Relaxed point defects in Sb3AsS6 (Pmc21)

Each is one defect in a periodic cell, named by the atoms that it adds and removes. Nearby atoms may have rearranged, and its site needn't be the most stable one. Unless it was free, the lattice is the bulk crystal's, which may come from another functional.

One Sb vacancy (As6S36Sb17, charge -1), loosely relaxed in r2SCAN+rVV10:
59
Lattice="0 -11.0605 0 -11.2973 0 0 0 0 -11.5285" pbc="T T T"
S -11.257 -4.369 -11.486
S -7.569 -4.219 -11.411
S -3.789 -4.17 -11.384
S -9.368 -8.815 -10.622
S -5.611 -8.926 -10.477
S -1.861 -8.875 -10.434
Sb -5.714 -2.5 -10.266
Sb -1.959 -2.461 -10.217
Sb -9.429 -2.363 -10.225
S -7.564 -0.655 -9.639
S -3.759 -0.717 -9.608
S -0.003 -0.624 -9.548
S -5.582 -6.073 -8.625
S -9.628 -6.239 -8.496
S -1.671 -6.183 -8.436
Sb -7.635 -8.076 -7.933
Sb -3.771 -7.782 -7.895
S -7.775 -3.6 -7.708
S -3.37 -3.41 -7.713
S -11.242 -3.368 -7.642
Sb -11.223 -7.739 -7.278
S -9.569 -9.531 -7.084
S -5.685 -9.667 -6.833
As -9.486 -4.598 -6.756
S -1.749 -9.42 -6.688
As -1.768 -4.533 -6.71
As -5.806 -5.291 -6.518
Sb -3.715 -1.003 -5.894
S -7.461 -6.77 -5.801
Sb -7.527 -0.868 -5.761
S -3.904 -6.669 -5.717
Sb -11.283 -0.807 -5.625
S -11.186 -6.793 -5.139
S -5.623 -2.272 -4.925
S -9.418 -2.171 -4.662
S -1.872 -2.215 -4.685
Sb -5.701 -8.856 -4.461
Sb -1.584 -8.627 -4.226
S -3.748 -10.459 -3.921
S -7.527 -10.436 -3.836
S -11.228 -10.36 -3.671
S -9.397 -4.961 -2.866
S -5.664 -4.956 -2.834
S -1.968 -4.956 -2.808
Sb -7.555 -3.156 -2.107
Sb -3.785 -3.135 -2.112
Sb -0.043 -3.141 -2.09
S -7.47 -7.613 -1.875
S -3.818 -7.615 -1.821
S -0.138 -7.547 -1.788
As -5.72 -6.38 -1.032
As -1.961 -6.301 -0.966
As -9.527 -6.232 -1.02
S -5.677 -1.453 -0.97
S -1.861 -1.468 -1.023
S -9.458 -1.437 -1.023
Sb -7.505 -10.086 -0.156
Sb -11.283 -10.173 -0.019
Sb -3.71 -10.119 -0.046

One Sb vacancy (As6S36Sb17, charge -3), loosely relaxed in r2SCAN+rVV10:
59
Lattice="0 -11.0605 0 -11.2973 0 0 0 0 -11.5285" pbc="T T T"
S -7.431 -4.437 -11.503
S -3.895 -4.431 -11.495
S -0.008 -4.172 -11.298
S -5.639 -8.771 -10.533
S -9.248 -8.705 -10.292
S -2.042 -8.698 -10.282
Sb -1.783 -2.356 -10.167
Sb -9.497 -2.34 -10.17
Sb -5.639 -2.225 -10.189
S -0.001 -0.693 -9.678
S -7.522 -0.597 -9.555
S -3.777 -0.604 -9.54
S -5.629 -6.056 -8.673
S -9.371 -6.103 -8.54
S -1.894 -6.107 -8.532
Sb -7.606 -7.952 -8.028
Sb -3.676 -7.945 -8.03
Sb -11.287 -7.954 -7.884
S -11.279 -3.571 -7.509
S -7.533 -3.513 -7.506
S -3.708 -3.517 -7.504
S -9.412 -9.594 -6.797
S -1.875 -9.592 -6.802
As -5.598 -4.862 -6.786
S -5.654 -9.721 -6.718
As -9.336 -4.791 -6.667
As -1.87 -4.79 -6.658
Sb -0.024 -0.967 -5.768
Sb -7.551 -0.873 -5.796
Sb -3.799 -0.876 -5.807
S -7.506 -6.856 -5.666
S -3.797 -6.855 -5.666
S -11.293 -6.839 -5.676
S -9.439 -2.192 -4.668
S -1.913 -2.186 -4.667
S -5.672 -2.131 -4.704
Sb -5.642 -8.514 -4.581
Sb -9.383 -8.583 -4.477
Sb -1.901 -8.595 -4.478
S -0.007 -10.381 -3.853
S -7.573 -10.362 -3.829
S -3.737 -10.363 -3.84
S -5.661 -5.033 -2.871
S -9.492 -5.012 -2.768
S -1.838 -5.003 -2.778
Sb -7.604 -3.182 -2.104
Sb -3.736 -3.169 -2.09
Sb -0.02 -3.219 -2.048
S -3.525 -7.685 -1.853
S -0.013 -7.781 -1.798
S -7.785 -7.666 -1.842
As -9.513 -6.522 -0.966
As -1.814 -6.52 -0.982
S -9.337 -1.542 -0.974
S -5.661 -1.486 -1.011
S -1.973 -1.542 -0.971
As -5.676 -5.883 -0.821
Sb -7.615 -9.877 -0.055
Sb -3.66 -9.878 -0.049

One Sb vacancy (As6S36Sb17, charge -5), loosely relaxed in r2SCAN+rVV10:
59
Lattice="0 -11.0605 0 -11.2973 0 0 0 0 -11.5285" pbc="T T T"
S -7.54 -4.175 -11.311
S -0.003 -4.118 -11.312
S -3.763 -4.048 -11.316
S -9.439 -8.775 -10.612
S -5.621 -8.875 -10.461
S -1.887 -8.876 -10.495
Sb -1.78 -2.476 -10.203
Sb -9.332 -2.404 -10.208
Sb -5.579 -2.389 -10.186
S -11.265 -0.603 -9.572
S -7.538 -0.559 -9.578
S -3.752 -0.614 -9.538
S -1.888 -6.018 -8.689
S -9.331 -6.207 -8.577
S -5.669 -6.068 -8.639
Sb -11.179 -8.046 -7.863
Sb -3.78 -7.679 -7.933
Sb -7.598 -8.119 -7.724
S -7.587 -3.425 -7.709
S -11.095 -3.536 -7.596
S -4.033 -3.307 -7.646
S -1.876 -9.677 -6.768
S -9.497 -9.587 -6.85
As -9.315 -4.717 -6.83
As -5.626 -4.654 -6.839
S -5.622 -9.652 -6.714
As -1.657 -5.125 -6.637
S -0.1 -6.661 -5.78
S -3.692 -6.596 -5.758
Sb -3.796 -0.989 -5.805
Sb -0.024 -0.878 -5.696
Sb -7.536 -0.73 -5.662
S -7.57 -6.948 -5.568
S -1.895 -2.312 -4.787
S -5.704 -2.177 -4.686
S -9.395 -2.114 -4.631
Sb -1.892 -8.912 -4.419
Sb -5.968 -8.541 -4.435
S -3.744 -10.52 -3.762
S -0.031 -10.417 -3.759
S -7.597 -10.288 -3.735
S -9.498 -4.99 -2.799
S -5.597 -4.919 -2.746
S -1.955 -4.891 -2.696
Sb -11.255 -3.188 -2.068
Sb -7.587 -3.274 -2.045
Sb -3.787 -3.033 -2.034
S -7.102 -7.714 -1.928
S -3.685 -7.594 -1.869
S -0.231 -7.597 -1.914
As -9.647 -6.738 -1.175
As -5.557 -6.486 -0.996
S -9.394 -1.409 -0.975
S -5.697 -1.347 -0.956
As -2.006 -6.413 -0.941
S -1.883 -1.368 -0.9
Sb -11.285 -10.148 -0.065
Sb -7.461 -10.114 -0.09
Sb -3.745 -10.204 -0.027

One Sb vacancy (As6S36Sb17, charge -2, atomic moments summing to 0.7 μB), loosely relaxed in r2SCAN+rVV10:
59
Lattice="0 -11.0605 0 -11.2973 0 0 0 0 -11.5285" pbc="T T T"
S -11.273 -4.323 -11.461
S -7.582 -4.24 -11.411
S -3.791 -4.166 -11.375
S -5.629 -8.927 -10.457
S -1.889 -8.903 -10.456
S -9.397 -8.845 -10.543
Sb -5.72 -2.49 -10.236
Sb -1.997 -2.487 -10.179
Sb -9.465 -2.406 -10.217
S -7.57 -0.673 -9.602
S -3.787 -0.709 -9.617
S -0.004 -0.636 -9.545
S -5.625 -6.073 -8.674
S -9.475 -6.204 -8.59
S -1.772 -6.111 -8.601
Sb -3.703 -7.719 -7.883
Sb -7.608 -8.107 -7.825
Sb -11.186 -8.007 -7.692
S -11.203 -3.436 -7.67
S -3.375 -3.329 -7.721
S -7.684 -3.58 -7.618
S -5.64 -9.657 -6.768
As -9.463 -4.729 -6.82
As -1.803 -4.64 -6.823
S -1.89 -9.581 -6.685
S -9.318 -9.478 -6.661
As -5.874 -5.155 -6.643
S -7.403 -6.662 -5.797
Sb -3.75 -0.972 -5.802
S -3.836 -6.65 -5.715
Sb -7.516 -0.864 -5.714
Sb -11.286 -0.752 -5.631
S -11.257 -6.875 -5.545
S -5.632 -2.303 -4.807
S -1.852 -2.181 -4.686
S -9.432 -2.139 -4.643
Sb -5.655 -8.881 -4.407
Sb -1.581 -8.547 -4.431
S -3.776 -10.472 -3.801
S -7.514 -10.43 -3.765
S -11.241 -10.29 -3.709
S -9.426 -4.957 -2.861
S -5.668 -4.95 -2.799
S -1.959 -4.94 -2.808
Sb -7.563 -3.165 -2.108
Sb -3.795 -3.107 -2.094
Sb -0.059 -3.12 -2.087
S -7.503 -7.592 -1.828
S -3.82 -7.597 -1.8
S -0.116 -7.536 -1.799
As -5.733 -6.356 -0.99
As -1.941 -6.299 -0.974
As -9.524 -6.228 -1.008
S -5.697 -1.456 -0.957
S -1.879 -1.451 -0.996
S -9.46 -1.44 -0.991
Sb -7.522 -10.108 -0.092
Sb -3.747 -10.124 -0.076
Sb -11.296 -10.182 -0.018

One As vacancy (As5S36Sb18, charge -3), loosely relaxed in r2SCAN+rVV10:
59
Lattice="0 -11.0605 0 -11.2973 0 0 0 0 -11.5285" pbc="T T T"
Sb -3.76 -10.251 -11.462
S -7.504 -4.114 -11.294
S -3.764 -4.102 -11.304
S -0.03 -4.106 -11.288
S -9.411 -8.69 -10.583
S -1.852 -8.83 -10.456
S -5.67 -8.817 -10.446
Sb -9.408 -2.421 -10.234
Sb -5.694 -2.432 -10.203
Sb -1.824 -2.409 -10.193
S -11.259 -0.586 -9.545
S -7.556 -0.591 -9.538
S -3.765 -0.593 -9.441
S -5.675 -6.115 -8.599
S -1.823 -6.114 -8.612
S -9.401 -6.104 -8.522
Sb -3.751 -8.014 -7.87
Sb -11.293 -7.928 -7.892
Sb -7.498 -7.926 -7.89
S -3.745 -3.565 -7.577
S -11.211 -3.464 -7.583
S -7.581 -3.465 -7.583
S -5.591 -9.609 -6.794
S -1.926 -9.619 -6.789
S -9.408 -9.609 -6.749
As -5.523 -4.869 -6.728
As -1.938 -4.864 -6.744
As -9.39 -4.668 -6.736
Sb -7.524 -0.969 -5.928
Sb -0.052 -0.966 -5.921
S -3.754 -6.654 -5.771
Sb -3.786 -0.863 -5.733
S -7.507 -6.904 -5.61
S -0.016 -6.898 -5.616
S -9.436 -2.088 -4.751
S -5.697 -2.2 -4.746
S -1.885 -2.205 -4.748
Sb -9.41 -8.559 -4.505
Sb -5.714 -8.63 -4.369
Sb -1.804 -8.633 -4.378
S -7.513 -10.386 -3.906
S -0.023 -10.394 -3.902
S -3.768 -10.476 -3.713
S -5.632 -4.902 -2.79
S -1.901 -4.927 -2.781
S -9.421 -4.938 -2.608
Sb -11.204 -3.283 -2.084
Sb -7.657 -3.27 -2.086
S -7.11 -7.829 -2.043
S -0.431 -7.843 -2.022
Sb -3.778 -3.074 -1.991
S -3.776 -7.603 -1.865
As -5.643 -6.475 -1.082
As -1.902 -6.488 -1.065
S -9.413 -1.408 -0.975
S -5.612 -1.32 -0.878
S -1.914 -1.3 -0.866
Sb -11.283 -10.081 -0.035
Sb -7.531 -10.082 -0.011

One S vacancy (As6S35Sb18, charge +2), relaxed in r2SCAN+rVV10:
59
Lattice="0 -11.0605 0 -11.2973 0 0 0 0 -11.5285" pbc="T T T"
S -7.654 -4.487 -11.525
S -3.65 -4.488 -11.517
S -0.001 -4.196 -11.323
S -9.451 -8.951 -10.546
S -1.833 -8.959 -10.543
S -5.635 -8.832 -10.449
Sb -9.462 -2.535 -10.221
Sb -1.825 -2.528 -10.214
Sb -5.648 -2.225 -10.027
S -11.289 -0.759 -9.56
S -7.511 -0.623 -9.547
S -3.789 -0.627 -9.535
S -9.39 -6.075 -8.628
S -5.634 -6.097 -8.569
S -1.878 -6.078 -8.625
Sb -11.282 -7.875 -7.899
Sb -7.51 -7.893 -7.878
Sb -3.755 -7.901 -7.871
S -11.271 -3.462 -7.569
S -7.481 -3.464 -7.557
S -3.769 -3.469 -7.55
S -9.428 -9.592 -6.753
S -5.639 -9.579 -6.776
As -9.4 -4.762 -6.778
As -1.857 -4.772 -6.773
S -1.852 -9.588 -6.746
As -5.63 -4.738 -6.739
Sb -7.565 -0.906 -5.756
S -11.292 -6.768 -5.705
S -7.546 -6.815 -5.656
S -3.741 -6.811 -5.654
Sb -3.765 -0.91 -5.744
Sb -0.022 -0.898 -5.695
S -9.422 -2.191 -4.651
S -1.912 -2.198 -4.645
S -5.67 -2.147 -4.637
Sb -9.399 -8.57 -4.516
Sb -5.651 -8.555 -4.53
Sb -1.901 -8.57 -4.504
S -7.543 -10.315 -3.818
S -3.762 -10.316 -3.808
S -0.004 -10.328 -3.764
S -5.655 -4.987 -2.878
S -9.464 -5.03 -2.824
S -1.847 -5.042 -2.812
Sb -7.517 -3.197 -2.206
Sb -3.786 -3.203 -2.191
Sb -0.003 -3.159 -2.069
S -7.479 -7.551 -1.787
S -3.848 -7.557 -1.766
As -5.668 -6.33 -0.995
S -9.363 -1.517 -0.958
As -9.089 -6.091 -0.876
As -2.235 -6.102 -0.865
S -5.65 -1.694 -0.949
S -1.934 -1.507 -0.945
Sb -11.29 -10.335 -0.062
Sb -7.496 -10.09 -0.056
Sb -3.777 -10.106 -0.053

One S vacancy (As6S35Sb18, charge -2), relaxed in r2SCAN+rVV10:
59
Lattice="0 -11.0605 0 -11.2973 0 0 0 0 -11.5285" pbc="T T T"
Sb -11.281 -10.28 -11.506
Sb -7.519 -10.208 -11.489
Sb -3.759 -10.225 -11.508
S -7.572 -4.207 -11.367
S -3.699 -4.195 -11.365
S -0.006 -4.284 -11.346
S -1.871 -8.861 -10.573
S -9.399 -8.879 -10.505
S -5.641 -8.875 -10.447
Sb -9.423 -2.568 -10.239
Sb -5.632 -2.52 -10.225
Sb -1.851 -2.545 -10.23
S -11.281 -0.688 -9.524
S -7.524 -0.723 -9.549
S -3.761 -0.706 -9.538
S -9.423 -6.071 -8.56
S -5.64 -6.059 -8.601
S -1.857 -6.087 -8.556
Sb -7.548 -7.865 -7.886
Sb -3.723 -7.907 -7.874
Sb -0.001 -8.003 -7.794
S -11.288 -3.435 -7.55
S -3.717 -3.452 -7.532
S -7.538 -3.45 -7.516
S -5.645 -9.597 -6.786
S -1.88 -9.6 -6.778
S -9.402 -9.584 -6.74
As -5.626 -4.78 -6.738
As -9.401 -4.726 -6.739
As -1.863 -4.72 -6.746
S -3.786 -6.754 -5.686
S -7.512 -6.745 -5.68
Sb -7.561 -0.856 -5.736
Sb -3.784 -0.84 -5.731
Sb -0.023 -0.729 -5.695
S -11.296 -6.814 -5.596
S -9.466 -2.055 -4.634
S -5.67 -2.125 -4.647
S -1.878 -2.054 -4.642
Sb -5.647 -8.562 -4.508
Sb -9.411 -8.457 -4.363
Sb -1.874 -8.433 -4.345
S -7.533 -10.311 -3.775
S -3.778 -10.304 -3.77
S -0.005 -10.193 -3.678
S -1.919 -4.993 -2.965
S -9.398 -4.999 -2.93
S -5.645 -4.883 -2.724
Sb -0.007 -3.328 -2.067
Sb -7.583 -3.164 -2.071
Sb -3.741 -3.143 -2.058
S -7.333 -7.601 -1.89
S -4.016 -7.628 -1.894
As -1.899 -6.833 -1.59
As -9.415 -6.803 -1.491
S -5.641 -1.477 -0.955
As -5.655 -6.303 -0.907
S -9.453 -1.455 -0.93
S -1.83 -1.411 -0.917

One S vacancy (As6S35Sb18, charge -4), loosely relaxed in r2SCAN+rVV10:
59
Lattice="0 -11.0605 0 -11.2973 0 0 0 0 -11.5285" pbc="T T T"
Sb -3.7 -10.14 -11.457
S -3.703 -4.081 -11.362
S -11.213 -4.168 -11.328
S -7.56 -4.183 -11.317
S -9.314 -8.793 -10.65
S -1.833 -8.879 -10.38
S -5.576 -8.848 -10.389
Sb -1.876 -2.454 -10.265
Sb -5.722 -2.484 -10.163
Sb -9.422 -2.385 -10.215
S -7.484 -0.611 -9.576
S -3.746 -0.656 -9.534
S -11.256 -0.615 -9.54
S -2.169 -6.055 -8.642
S -5.759 -6.147 -8.461
Sb -10.504 -7.039 -8.329
Sb -3.82 -7.871 -7.805
Sb -7.915 -8.213 -7.738
S -7.219 -3.245 -7.72
S -0.307 -3.467 -7.649
S -3.847 -3.334 -7.565
As -9.912 -4.854 -6.908
S -9.412 -10.013 -6.761
As -2.119 -4.756 -6.838
As -5.714 -4.594 -6.809
S -1.856 -9.73 -6.75
S -5.595 -9.838 -6.616
S -11.154 -6.542 -5.979
Sb -7.607 -0.785 -5.82
Sb -3.798 -0.853 -5.681
Sb -0.069 -0.924 -5.677
S -3.795 -6.892 -5.558
S -7.624 -7.068 -5.516
S -9.423 -2.224 -4.774
S -1.901 -2.289 -4.641
Sb -1.909 -8.813 -4.52
Sb -5.721 -8.58 -4.484
S -5.645 -2.066 -4.504
Sb -9.501 -8.617 -4.299
S -7.677 -10.307 -3.69
S -0.068 -10.536 -3.627
S -3.655 -10.407 -3.631
S -9.416 -5.046 -3.012
S -5.568 -4.874 -2.703
S -1.856 -4.93 -2.721
Sb -11.23 -3.285 -2.102
Sb -3.758 -3.011 -2.081
Sb -7.498 -3.165 -2.036
S -0.453 -7.77 -1.863
S -6.961 -7.685 -1.878
S -3.707 -7.514 -1.755
As -9.378 -6.978 -1.721
S -5.668 -1.441 -1.005
S -1.806 -1.37 -0.969
As -1.898 -6.358 -0.9
As -5.494 -6.322 -0.888
S -9.365 -1.373 -0.932
Sb -7.399 -10.118 -0.056
Sb -11.281 -10.153 -0.025

One S vacancy (As6S35Sb18, charge -1, atomic moments summing to 0.5 μB), relaxed in r2SCAN+rVV10:
59
Lattice="0 -11.0605 0 -11.2973 0 0 0 0 -11.5285" pbc="T T T"
Sb -0.001 -10.252 -11.48
Sb -7.526 -10.222 -11.481
Sb -3.756 -10.218 -11.498
S -0.002 -4.279 -11.355
S -7.539 -4.21 -11.38
S -3.746 -4.205 -11.376
S -9.42 -8.882 -10.471
S -1.871 -8.873 -10.493
S -5.641 -8.901 -10.445
Sb -9.418 -2.575 -10.245
Sb -1.864 -2.556 -10.239
Sb -5.633 -2.512 -10.229
S -11.287 -0.72 -9.534
S -7.54 -0.727 -9.542
S -3.746 -0.716 -9.54
S -5.642 -6.055 -8.593
S -1.863 -6.053 -8.562
S -9.418 -6.049 -8.561
Sb -7.524 -7.867 -7.887
Sb -3.744 -7.887 -7.878
Sb -0.001 -7.875 -7.861
S -7.528 -3.459 -7.539
S -3.731 -3.461 -7.536
S -11.282 -3.435 -7.534
S -5.642 -9.574 -6.782
S -9.404 -9.556 -6.734
S -1.881 -9.554 -6.741
As -5.626 -4.758 -6.734
As -9.391 -4.713 -6.72
As -1.868 -4.715 -6.719
Sb -7.558 -0.881 -5.779
Sb -3.784 -0.867 -5.767
S -7.524 -6.771 -5.669
S -3.775 -6.769 -5.673
Sb -0.025 -0.833 -5.741
S 0 -6.797 -5.623
S -9.449 -2.098 -4.654
S -5.675 -2.128 -4.67
S -1.896 -2.103 -4.66
Sb -5.64 -8.563 -4.503
Sb -9.405 -8.531 -4.468
Sb -1.877 -8.505 -4.438
S -7.534 -10.321 -3.821
S -3.772 -10.32 -3.811
S -0.007 -10.262 -3.761
S -9.394 -4.997 -2.878
S -1.918 -5.01 -2.891
S -5.648 -4.896 -2.778
Sb -0.018 -3.295 -2.073
Sb -3.72 -3.157 -2.074
Sb -7.56 -3.139 -2.073
S -7.399 -7.599 -1.851
S -3.941 -7.626 -1.88
As -1.913 -6.724 -1.368
As -9.376 -6.636 -1.297
As -5.645 -6.286 -0.964
S -5.651 -1.447 -0.951
S -9.453 -1.478 -0.943
S -1.841 -1.449 -0.934

One interstitial Sb atom (As6S36Sb19, charge +1), relaxed in r2SCAN+rVV10:
61
Lattice="0 -11.0605 0 -11.2973 0 0 0 0 -11.5285" pbc="T T T"
Sb -3.672 -10.158 -11.504
S -7.443 -4.184 -11.409
S -11.243 -4.229 -11.345
S -5.582 -8.877 -10.473
S -1.776 -8.853 -10.477
S -9.297 -9.014 -10.445
Sb -9.407 -2.444 -10.414
Sb -5.648 -2.445 -10.3
Sb -1.806 -2.391 -10.212
S -11.269 -0.73 -9.576
S -7.404 -0.74 -9.595
S -3.692 -0.639 -9.529
S -9.311 -6.203 -8.755
S -5.616 -6.267 -8.509
S -1.96 -6.272 -8.506
Sb -3.816 -8.065 -7.875
Sb -0.057 -8.055 -7.849
Sb -7.556 -7.985 -7.82
As -9.16 -4.19 -7.837
S -7 -3.448 -7.678
S -3.823 -3.611 -7.588
S -0.482 -3.545 -7.472
S -9.456 -9.794 -6.715
S -5.712 -9.754 -6.697
S -1.841 -9.691 -6.7
As -5.545 -4.87 -6.673
As -2.151 -4.862 -6.688
Sb -7.459 -0.817 -5.879
Sb -0.117 -0.792 -5.786
Sb -3.78 -1.001 -5.749
S -3.826 -7.082 -5.598
S -11.291 -7.026 -5.628
S -7.587 -6.945 -5.605
Sb -10.4 -4.407 -5.447
S -5.656 -2.23 -4.717
S -9.439 -2.114 -4.734
S -1.927 -2.199 -4.612
Sb -5.762 -8.64 -4.464
Sb -9.477 -8.72 -4.432
Sb -2.009 -8.69 -4.385
S -7.568 -10.514 -3.802
S -3.795 -10.437 -3.799
S -0.053 -10.459 -3.749
S -5.674 -5.005 -2.879
S -1.816 -5.042 -2.833
S -9.329 -5.006 -2.721
Sb -3.713 -3.213 -2.188
Sb -7.456 -3.165 -2.134
Sb -11.267 -3.179 -2.04
S -7.477 -7.704 -1.864
S -11.019 -7.765 -1.831
S -3.842 -7.571 -1.793
S -5.509 -1.496 -1.063
S -9.38 -1.386 -1.128
As -9.356 -6.555 -0.965
As -5.715 -6.339 -1.027
S -1.882 -1.523 -1.005
As -2.177 -6.168 -0.908
Sb -7.407 -10.19 -0.064
Sb -11.217 -10.072 -0.122
S -3.647 -4.494 -0.017

One interstitial Sb atom (As6S36Sb19, charge +3), loosely relaxed in r2SCAN+rVV10:
61
Lattice="0 -11.0605 0 -11.2973 0 0 0 0 -11.5285" pbc="T T T"
S -0.032 -4.151 -11.406
S -3.844 -4.116 -11.431
Sb -10.992 -7.069 -10.981
S -9.492 -9.034 -10.484
S -5.611 -8.885 -10.547
S -1.793 -9.059 -10.393
Sb -1.946 -2.626 -10.229
Sb -9.456 -2.456 -10.166
Sb -5.623 -2.27 -10.157
S -3.784 -0.664 -9.581
S -7.571 -0.574 -9.568
S -11.286 -0.796 -9.529
S -9.329 -6.127 -8.559
S -5.642 -6.135 -8.594
S -1.893 -6.122 -8.589
Sb -7.485 -7.933 -7.868
Sb -3.77 -7.909 -7.878
Sb -11.284 -7.997 -7.681
S -11.234 -3.512 -7.596
S -7.487 -3.467 -7.591
S -3.783 -3.495 -7.582
S -5.619 -9.649 -6.777
As -5.623 -4.76 -6.768
As -1.865 -4.797 -6.773
As -9.37 -4.72 -6.763
S -1.859 -9.666 -6.74
S -9.424 -9.619 -6.703
Sb -7.556 -0.942 -5.796
Sb -3.781 -0.94 -5.774
Sb -0.006 -0.93 -5.752
S -3.746 -6.861 -5.651
S -7.522 -6.89 -5.632
S -0.008 -6.805 -5.568
S -9.407 -2.24 -4.688
S -5.695 -2.205 -4.695
S -1.896 -2.229 -4.714
Sb -1.896 -8.678 -4.467
Sb -5.642 -8.598 -4.549
Sb -9.389 -8.617 -4.439
S -7.536 -10.377 -3.819
S -3.764 -10.414 -3.811
S 0.001 -10.416 -3.777
S -9.412 -4.937 -2.884
S -5.604 -4.9 -2.869
S -1.974 -4.889 -2.92
Sb -7.495 -3.081 -2.252
Sb -3.78 -3.129 -2.183
Sb -0.02 -3.087 -2.128
S -3.865 -7.606 -1.934
S -0.363 -7.602 -1.807
S -7.395 -7.491 -1.798
As -2.15 -6.286 -1.155
As -5.541 -6.268 -1.005
As -8.868 -5.971 -1
S -9.408 -1.474 -0.957
S -5.75 -1.388 -0.964
S -1.875 -1.441 -0.918
Sb -0.042 -10.533 -0.105
Sb -7.414 -10.242 -0.127
Sb -3.739 -10.135 -0.084
S -7.581 -4.404 -0.028

One interstitial Sb atom (As6S36Sb19, charge +5), loosely relaxed in r2SCAN+rVV10:
61
Lattice="0 -11.0605 0 -11.2973 0 0 0 0 -11.5285" pbc="T T T"
Sb -3.692 -10.082 -11.511
S -7.514 -4.072 -11.325
S -3.657 -4.031 -11.286
S -9.358 -8.69 -10.555
S -1.82 -8.674 -10.48
S -5.544 -8.844 -10.4
Sb -9.225 -2.338 -10.354
Sb -5.618 -2.355 -10.258
Sb -1.954 -2.298 -10.253
S -7.512 -0.594 -9.525
S -3.67 -0.615 -9.49
S -11.255 -0.334 -9.461
Sb -0.034 -5.762 -8.707
S -8.924 -5.885 -8.594
S -5.779 -6.228 -8.413
Sb -0.091 -9.184 -8.328
S -2.786 -5.021 -8.117
Sb -7.538 -8.125 -7.774
Sb -3.964 -7.959 -7.771
S -10.928 -3.501 -7.69
S -7.343 -3.326 -7.556
S -4.07 -3.538 -7.533
S -1.975 -9.923 -6.753
S -5.571 -9.586 -6.754
S -9.463 -9.859 -6.709
As -5.794 -4.807 -6.596
As -9.155 -4.461 -6.639
S -0.265 -6.68 -6.333
As -2.035 -5.337 -5.914
Sb -7.476 -1.041 -5.871
Sb -0.065 -1.041 -5.815
Sb -3.783 -0.953 -5.689
S -7.679 -7.069 -5.503
S -3.711 -6.877 -5.499
S -9.363 -2.312 -4.835
S -1.914 -2.316 -4.755
S -5.681 -2.176 -4.571
Sb -1.893 -8.96 -4.413
Sb -9.559 -8.81 -4.439
Sb -5.95 -8.519 -4.2
S -7.68 -10.362 -3.785
S -0.013 -10.667 -3.733
S -3.73 -10.463 -3.714
S -9.36 -4.904 -2.879
S -1.903 -4.861 -2.781
S -5.559 -4.846 -2.695
Sb -11.258 -3.074 -2.195
Sb -7.463 -3.089 -2.087
Sb -3.733 -3.035 -2.058
S -7.142 -7.69 -1.921
S -3.668 -7.591 -1.875
S -0.106 -7.475 -1.834
As -5.525 -6.429 -0.998
As -1.931 -6.282 -0.987
As -9.697 -6.058 -0.977
S -1.706 -1.374 -0.959
S -9.405 -1.294 -1.04
S -5.617 -1.298 -0.974
Sb -11.223 -9.971 -0.149
Sb -7.451 -10.087 -0.023
S -11.109 -4.391 -0.025

One interstitial Sb atom (As6S36Sb19, charge -1), loosely relaxed in r2SCAN+rVV10:
61
Lattice="0 -11.0605 0 -11.2973 0 0 0 0 -11.5285" pbc="T T T"
S -11.227 -3.877 -11.392
S -7.593 -4.051 -11.293
S -3.755 -4.132 -11.23
Sb -10.492 -6.26 -11.143
S -9.437 -8.862 -10.62
S -5.665 -8.8 -10.411
S -1.903 -8.785 -10.425
Sb -5.571 -2.441 -10.166
Sb -9.313 -2.276 -10.131
Sb -1.956 -2.237 -10.108
S -3.784 -0.566 -9.551
S -7.463 -0.523 -9.519
S -0.044 -0.536 -9.436
S -5.663 -6.074 -8.553
S -1.774 -6.132 -8.538
S -9.334 -6.073 -8.28
Sb -3.731 -7.986 -7.905
Sb -11.278 -7.969 -7.8
Sb -7.486 -7.897 -7.802
S -11.272 -3.478 -7.58
S -3.619 -3.584 -7.512
S -7.762 -3.325 -7.534
S -1.941 -9.63 -6.885
S -9.394 -9.731 -6.835
S -5.565 -9.628 -6.786
As -1.757 -4.793 -6.705
As -5.287 -4.995 -6.62
As -9.38 -4.552 -6.567
Sb -7.527 -1.062 -5.944
Sb -0.092 -0.985 -5.922
S -3.832 -6.648 -5.744
Sb -3.817 -0.975 -5.742
S -0.006 -6.964 -5.543
S -7.503 -6.946 -5.529
S -5.698 -2.271 -4.709
S -1.898 -2.271 -4.717
S -9.477 -2.027 -4.699
Sb -9.398 -8.731 -4.574
Sb -1.912 -8.707 -4.451
Sb -5.689 -8.735 -4.421
S -0.111 -10.436 -3.924
S -7.484 -10.448 -3.831
S -3.768 -10.54 -3.744
S -9.365 -4.694 -2.987
S -5.656 -4.881 -2.671
S -1.784 -4.996 -2.567
Sb -0.103 -3.118 -2.211
As -9.582 -6.718 -2.092
S -0.936 -8.317 -1.98
Sb -3.71 -3.267 -1.994
S -7.464 -7.543 -1.908
Sb -7.464 -2.951 -1.948
S -4.202 -7.728 -1.849
As -5.72 -6.4 -0.9
S -5.583 -1.377 -0.889
S -1.878 -1.366 -0.91
S -9.381 -1.189 -0.883
As -1.718 -6.724 -0.642
Sb -7.494 -10.191 -0.068
Sb -3.819 -9.89 -0.141
Sb -0.049 -10.281 -0.043
